Relaxed surfaces of IrNb3Mo2Te8 (P1)

Miller indices refer to the conventional cell with roughly a = 7.3 Å, b = 7.0 Å, c = 7.2 Å, alpha = 95.0°, beta = 91.3°, gamma = 92.3°. A slab's termination, or an adsorbate's site, needn't be the most stable one. Unless it was free, the lattice is the bulk crystal's, which may come from another functional.

A (001) slab (2 Ir, 4 Mo, 6 Nb and 16 Te atoms), relaxed in RPBE with the first 10 atoms held:
28
Lattice="7.3147 0 0 0.251 7.2977 0 0 0 27.914" pbc="T T F"
Te 1.5 0.996 11.037
Te 0.462 4.517 11.853
Te 5.212 1.631 12.34
Nb 2.942 3.254 12.322
Te 4.166 5.587 13.142
Te 2 2.087 14.772
Te 1.005 5.723 15.369
Ir 3.308 4.356 15.648
Te 5.572 2.876 15.964
Te 4.648 6.464 16.783
Te 2.72 2.115 7.338
Te 1.72 5.586 7.934
Te 6.202 2.781 8.534
Ir 3.935 4.209 8.487
Te 5.295 6.362 9.365
Mo 1.523 3.394 9.545
Nb 3.908 1.755 9.839
Nb 2.787 5.608 10.548
Mo 5.132 4.062 10.973
Mo 0.9 3.5 16.95
Nb 3.289 1.841 17.194
Nb 2.16 5.752 17.885
Mo 4.464 4.16 18.291
Te 0.865 1.101 18.509
Te 7.161 4.604 19.295
Nb 2.403 3.31 19.573
Te 4.611 1.702 19.717
Te 3.41 5.675 20.484

A (001) slab (2 Ir, 4 Mo, 6 Nb and 16 Te atoms), relaxed in RPBE with the first 14 atoms held:
28
Lattice="7.3147 0 0 0.251 7.2977 0 0 0 27.914" pbc="T T F"
Te 2.72 2.115 6.088
Te 1.72 5.586 6.684
Ir 3.935 4.209 7.237
Te 6.202 2.781 7.284
Te 5.295 6.362 8.115
Mo 1.523 3.394 8.295
Nb 3.908 1.755 8.589
Nb 2.787 5.608 9.298
Mo 5.132 4.062 9.723
Te 1.5 0.996 9.787
Te 0.462 4.517 10.603
Te 5.212 1.631 11.09
Nb 2.942 3.254 11.072
Te 4.166 5.587 11.892
Te 2.026 2.115 13.584
Te 1.033 5.756 14.157
Ir 3.35 4.382 14.452
Te 5.634 2.911 14.749
Te 4.73 6.531 15.497
Mo 0.948 3.557 15.754
Nb 3.349 1.896 15.991
Nb 2.251 5.81 16.656
Mo 4.549 4.237 17.058
Te 0.935 1.15 17.305
Te 7.234 4.674 18.087
Nb 2.484 3.373 18.341
Te 4.697 1.775 18.494
Te 3.494 5.752 19.236

A (001) slab (2 Ir, 4 Mo, 6 Nb and 16 Te atoms), relaxed in RPBE with the first 14 atoms held:
28
Lattice="7.3147 0 0 0.251 7.2977 0 0 0 27.914" pbc="T T F"
Te 3.41 5.675 6.18
Te 4.611 1.702 6.947
Nb 2.403 3.31 7.091
Te 7.161 4.604 7.369
Te 0.865 1.101 8.155
Mo 4.464 4.16 8.373
Nb 2.16 5.752 8.779
Nb 3.289 1.841 9.47
Mo 0.9 3.5 9.714
Te 4.648 6.464 9.881
Te 5.572 2.876 10.7
Ir 3.308 4.356 11.016
Te 1.005 5.723 11.295
Te 2 2.087 11.892
Te 4.105 5.618 13.568
Te 5.223 1.632 14.379
Nb 2.925 3.224 14.392
Te 0.437 4.493 14.778
Te 1.412 0.981 15.679
Mo 5.097 4.079 15.704
Nb 2.728 5.607 16.134
Nb 3.844 1.75 16.831
Mo 1.453 3.4 17.131
Te 5.238 6.367 17.322
Te 6.141 2.781 18.146
Ir 3.876 4.206 18.187
Te 1.66 5.579 18.749
Te 2.66 2.114 19.335

A (001) slab with H added as an adsorbate (1 H, 2 Ir, 4 Mo, 6 Nb and 16 Te atoms), relaxed in RPBE with the first 14 atoms held:
29
Lattice="0.251 7.2977 0 -7.3147 0 0 0 0 27.914" pbc="T T F"
Te -3.904 5.675 6.18
Te -2.704 1.702 6.947
Nb -4.911 3.31 7.091
Te -0.154 4.604 7.369
Te -6.449 1.101 8.155
Mo -2.851 4.16 8.373
Nb -5.155 5.752 8.779
Nb -4.026 1.841 9.47
Mo -6.415 3.5 9.714
Te -2.667 6.464 9.881
Te -1.743 2.876 10.7
Ir -4.006 4.356 11.016
Te -6.31 5.723 11.295
Te -5.315 2.087 11.892
Te -3.205 5.57 13.556
Te -2.136 1.581 14.38
Nb -4.387 3.215 14.396
Te -6.892 4.511 14.825
Te -5.887 0.976 15.667
Mo -2.267 4.005 15.745
Nb -4.59 5.606 16.171
Nb -3.472 1.714 16.915
Mo -5.811 3.365 17.13
Te -2.078 6.327 17.317
Te -1.153 2.754 18.12
Ir -3.426 4.203 18.289
Te -5.684 5.569 18.747
Te -4.684 2.069 19.379
H -2.966 4.622 19.787

A (001) slab with S added as an adsorbate (2 Ir, 4 Mo, 6 Nb, 1 S and 16 Te atoms), relaxed in RPBE with the first 14 atoms held:
29
Lattice="0.251 7.2977 0 -7.3147 0 0 0 0 27.914" pbc="T T F"
Te -4.595 2.115 6.088
Te -5.594 5.586 6.684
Ir -3.38 4.209 7.237
Te -1.112 2.781 7.284
Te -2.02 6.362 8.115
Mo -5.792 3.394 8.295
Nb -3.406 1.755 8.589
Nb -4.528 5.608 9.298
Mo -2.183 4.062 9.723
Te -5.815 0.996 9.787
Te -6.852 4.517 10.603
Te -2.103 1.631 11.09
Nb -4.373 3.254 11.072
Te -3.148 5.587 11.892
Te -5.259 2.086 13.535
Te -6.289 5.695 14.199
Ir -3.965 4.351 14.397
Te -1.71 2.848 14.741
Te -2.621 6.44 15.514
Mo -6.314 3.436 15.757
Nb -4.025 1.902 16.015
Nb -5.083 5.655 16.711
Mo -2.86 4.112 17.012
Te -6.439 1.092 17.286
Te -0.106 4.641 18.033
Te -2.794 1.774 18.532
Nb -5.215 3.062 19.027
Te -3.867 5.483 19.258
S -5.731 2.455 21.043
